Relaxed structures: Pnma CaSnO3(001) on P-4m2 AlInAs2(100) [zincblende (110)]

1 cell of CaSnO3(001) on 2 of AlInAs2(100), with [100] along [001]; the film is strained by +5.0% and +3.8% in the plane and −3.6% along its normal. The learned potential PET-MAD placed the film on the substrate, for up to three pairs of terminations. DFT then relaxed up to 6 Å on each side of the interface, with the rest of the substrate held and the rest of the film rigid, and the same atoms of each slab alone.

The interface (12 Al, 24 As, 14 Ca, 12 In, 42 O and 14 Sn atoms), relaxed in r2SCAN+rVV10:
118
Lattice="0 5.8982 0 -8.2796 0 0 0 0 56" pbc="T T F"
As -6.212 4.077 7.029
As -2.072 4.077 7.029
In -4.142 5.458 7.683
In -0.002 5.458 7.683
Al -6.208 2.947 9.21
Al -2.068 2.947 9.21
As -8.278 1.599 9.275
As -4.139 1.599 9.275
As -6.206 4.267 11.332
As -2.066 4.267 11.332
In -8.275 5.884 11.371
In -4.136 5.884 11.371
As -4.14 1.601 13.416
As 0 1.601 13.416
Al -6.21 2.949 13.416
Al -2.07 2.949 13.416
In -4.14 0 15.486
In 0 0 15.486
As -6.21 4.297 15.486
As -2.07 4.297 15.486
As -4.14 1.601 17.556
As 0 1.601 17.556
Al -6.21 2.949 17.556
Al -2.07 2.949 17.556
In -4.14 0 19.626
In 0 0 19.626
As -6.21 4.297 19.626
As -2.07 4.297 19.626
As -4.14 1.601 21.696
As 0 1.601 21.696
Al -6.21 2.949 21.696
Al -2.07 2.949 21.696
In -4.14 0 23.765
In 0 0 23.765
As -6.21 4.297 23.765
As -2.07 4.297 23.765
As -4.12 1.595 25.843
As -0.027 1.597 25.842
Al -6.213 2.894 25.796
Al -2.074 2.965 25.836
As -6.217 4.313 27.769
As -2.076 4.273 27.933
In -4.152 5.815 27.859
In -0.001 5.818 27.856
As -8.123 1.639 29.813
As -4.314 1.641 29.811
Al -2.079 2.69 29.833
Al -6.226 3.555 30.068
O -7.535 4.283 31.125
O -4.915 4.282 31.124
O -2.082 3.197 31.566
Ca -6.225 0.023 32.068
Sn -8.208 2.702 32.224
Sn -4.243 2.701 32.224
Ca -2.088 5.407 32.196
O -6.226 2.285 32.864
O -3.652 0.924 33.221
O -0.524 0.925 33.221
O -3.677 3.89 33.787
O -0.493 3.888 33.79
O -6.227 5.372 34.33
Ca -2.087 2.318 34.734
Sn -4.146 5.626 34.841
Sn -0.027 5.627 34.84
Ca -6.227 3.049 35.031
O -2.087 5.849 35.385
O -7.848 1.491 35.865
O -4.606 1.492 35.865
O -7.847 4.437 36.47
O -4.61 4.434 36.467
O -2.087 2.892 36.979
Ca -6.228 0.082 37.381
Sn -4.156 2.67 37.495
Sn -0.017 2.67 37.495
Ca -2.08 5.258 37.609
O -6.226 2.45 38.009
O -3.706 0.904 38.52
O -0.47 0.905 38.521
O -3.705 3.855 39.124
O -0.466 3.853 39.126
O -6.227 5.402 39.635
Ca -2.081 2.307 40.037
Sn -4.157 5.619 40.15
Sn -0.016 5.62 40.151
Ca -6.228 3.031 40.262
O -2.086 5.837 40.665
O -7.848 1.489 41.174
O -4.606 1.488 41.175
O -7.847 4.437 41.782
O -4.61 4.434 41.779
O -2.087 2.892 42.29
Ca -6.228 0.082 42.693
Sn -4.156 2.67 42.806
Sn -0.017 2.67 42.806
Ca -2.08 5.258 42.92
O -6.226 2.45 43.32
O -3.706 0.904 43.832
O -0.47 0.905 43.833
O -3.703 3.894 44.445
O -0.473 3.897 44.443
O -6.227 5.394 45
Ca -2.086 2.331 45.315
Sn -4.151 5.645 45.492
Sn -0.021 5.646 45.495
Ca -6.223 3.051 45.558
O -2.085 0.022 46.008
O -7.967 1.632 46.262
O -4.487 1.627 46.264
O -4.54 4.542 47.246
O -7.916 4.546 47.251
O -2.087 3.15 47.766
Sn -4.154 2.637 47.984
Sn -0.015 2.638 47.985
Ca -6.226 0.184 48.317
O -6.225 2.558 48.31
Ca -2.083 5.669 48.287
O -3.95 0.962 48.987
O -0.218 0.964 48.988

The strained slab of Pnma CaSnO3(001) alone (14 Ca, 42 O and 14 Sn atoms), relaxed in r2SCAN+rVV10:
70
Lattice="0 5.8982 0 -8.2796 0 0 0 0 30.72" pbc="T T F"
O -8.091 4.376 6.527
O -4.371 4.374 6.525
O -2.091 2.782 7.189
Ca -2.092 5.159 7.205
Ca -6.23 5.579 7.219
Sn -4.16 2.709 7.527
Sn -0.022 2.71 7.528
O -6.231 2.198 7.752
O -3.775 0.807 8.28
O -0.409 0.808 8.281
O -3.83 3.711 9.246
O -0.352 3.71 9.248
O -6.231 5.317 9.501
Ca -2.091 2.272 9.945
Sn -4.168 5.591 10.021
Sn -0.015 5.591 10.02
Ca -6.231 3.009 10.2
O -2.091 5.84 10.513
O -7.844 1.439 11.072
O -4.618 1.44 11.071
O -7.852 4.433 11.681
O -4.615 4.43 11.678
O -2.092 2.888 12.19
Ca -6.232 0.078 12.592
Sn -4.161 2.666 12.706
Sn -0.022 2.666 12.705
Ca -2.085 5.253 12.819
O -6.231 2.445 13.219
O -3.711 0.9 13.731
O -0.475 0.901 13.732
O -0.47 3.849 14.336
O -3.71 3.851 14.335
O -6.232 5.398 14.846
Ca -2.086 2.303 15.248
Sn -4.162 5.615 15.361
Sn -0.021 5.615 15.362
Ca -6.232 3.027 15.473
O -2.091 5.833 15.876
O -7.852 1.485 16.385
O -4.61 1.484 16.386
O -7.852 4.433 16.993
O -4.615 4.43 16.989
O -2.092 2.888 17.501
Ca -6.232 0.078 17.904
Sn -4.161 2.666 18.017
Sn -0.022 2.666 18.017
Ca -2.085 5.253 18.131
O -6.231 2.445 18.531
O -3.711 0.9 19.043
O -0.475 0.901 19.044
O -3.708 3.89 19.656
O -0.478 3.893 19.654
O -6.232 5.39 20.211
Ca -2.091 2.327 20.526
Sn -4.156 5.641 20.703
Sn -0.025 5.642 20.705
Ca -6.228 3.047 20.769
O -2.09 0.018 21.219
O -7.971 1.627 21.473
O -4.491 1.623 21.475
O -7.92 4.542 22.462
O -4.545 4.538 22.457
O -2.091 3.145 22.976
Sn -4.158 2.633 23.195
Sn -0.02 2.634 23.195
Ca -6.231 0.18 23.528
O -6.229 2.554 23.521
Ca -2.088 5.665 23.498
O -3.955 0.958 24.198
O -0.222 0.96 24.199

The interface (12 Al, 24 As, 14 Ca, 12 In, 42 O and 14 Sn atoms), relaxed in r2SCAN+rVV10:
118
Lattice="0 5.8982 0 -8.2796 0 0 0 0 56" pbc="T T F"
As -4.144 1.471 6.875
As -0.004 1.471 6.875
Al -6.213 2.555 7.618
Al -2.074 2.555 7.618
In -8.278 0.035 9.106
In -4.138 0.035 9.106
As -6.209 4.321 9.285
As -2.07 4.321 9.285
As -4.14 1.577 11.272
As 0 1.577 11.272
Al -6.21 2.933 11.327
Al -2.07 2.933 11.327
In -4.14 0 13.37
In 0 0 13.37
As -6.21 4.297 13.37
As -2.07 4.297 13.37
As -4.14 1.601 15.44
As 0 1.601 15.44
Al -6.21 2.949 15.44
Al -2.07 2.949 15.44
In -4.14 0 17.51
In 0 0 17.51
As -6.21 4.297 17.51
As -2.07 4.297 17.51
As -4.14 1.601 19.58
As 0 1.601 19.58
Al -6.21 2.949 19.58
Al -2.07 2.949 19.58
In -4.14 0 21.65
In 0 0 21.65
As -6.21 4.297 21.65
As -2.07 4.297 21.65
As -4.14 1.601 23.72
As 0 1.601 23.72
Al -6.21 2.949 23.72
Al -2.07 2.949 23.72
In -8.278 5.827 25.748
In -4.138 0.064 25.829
As -6.163 4.303 25.784
As -2.113 4.303 25.784
As -8.277 1.641 27.709
Al -6.224 2.932 27.839
Al -2.051 2.932 27.839
As -4.138 1.611 27.977
In -4.136 5.511 29.691
In -8.276 0.311 29.892
As -6.394 4.241 29.885
As -1.879 4.24 29.885
O -6.806 1.167 31.343
O -1.465 1.167 31.344
O -4.136 5.827 31.876
Ca -8.275 2.707 32.206
Ca -4.136 2.218 32.3
Sn -6.262 5.455 32.387
Sn -2.009 5.455 32.388
O -8.275 5.005 32.938
O -5.719 3.66 33.321
O -2.552 3.66 33.321
O -5.765 0.71 34.009
O -2.506 0.709 34.01
O -8.276 2.229 34.474
Ca -4.136 5.077 34.877
Sn -6.198 2.483 34.98
Sn -2.072 2.483 34.979
Ca -8.274 5.801 35.143
O -4.135 2.723 35.51
O -6.654 4.245 36.005
O -1.615 4.244 36.005
O -6.659 1.298 36.61
O -1.616 1.3 36.613
O -4.135 5.653 37.122
Ca -8.276 2.844 37.524
Sn -6.205 5.432 37.638
Sn -2.065 5.431 37.637
Ca -4.129 2.121 37.751
O -8.275 5.211 38.151
O -5.755 3.666 38.663
O -2.518 3.667 38.664
O -5.754 0.718 39.267
O -2.514 0.717 39.268
O -8.275 2.266 39.778
Ca -4.129 5.069 40.18
Sn -6.205 2.483 40.293
Sn -2.064 2.483 40.294
Ca -8.276 5.793 40.405
O -4.135 2.701 40.808
O -6.654 4.249 41.318
O -1.616 4.251 41.317
O -6.659 1.298 41.921
O -1.616 1.3 41.924
O -4.135 5.653 42.433
Ca -8.276 2.844 42.836
Sn -6.205 5.432 42.949
Sn -2.065 5.431 42.949
Ca -4.129 2.121 43.063
O -8.275 5.211 43.463
O -5.755 3.666 43.974
O -2.518 3.667 43.975
O -5.751 0.758 44.587
O -2.521 0.76 44.586
O -8.275 2.258 45.143
Ca -4.135 5.093 45.458
Sn -6.199 2.509 45.635
Sn -2.069 2.509 45.637
Ca -8.271 5.813 45.701
O -4.134 2.784 46.151
O -6.535 4.389 46.407
O -1.735 4.393 46.405
O -6.588 1.405 47.389
O -1.684 1.409 47.393
O -4.135 0.013 47.908
Sn -6.202 5.399 48.127
Sn -2.063 5.4 48.127
Ca -4.131 2.533 48.429
Ca -8.274 2.946 48.46
O -8.273 5.319 48.453
O -5.998 3.723 49.129
O -2.266 3.726 49.13
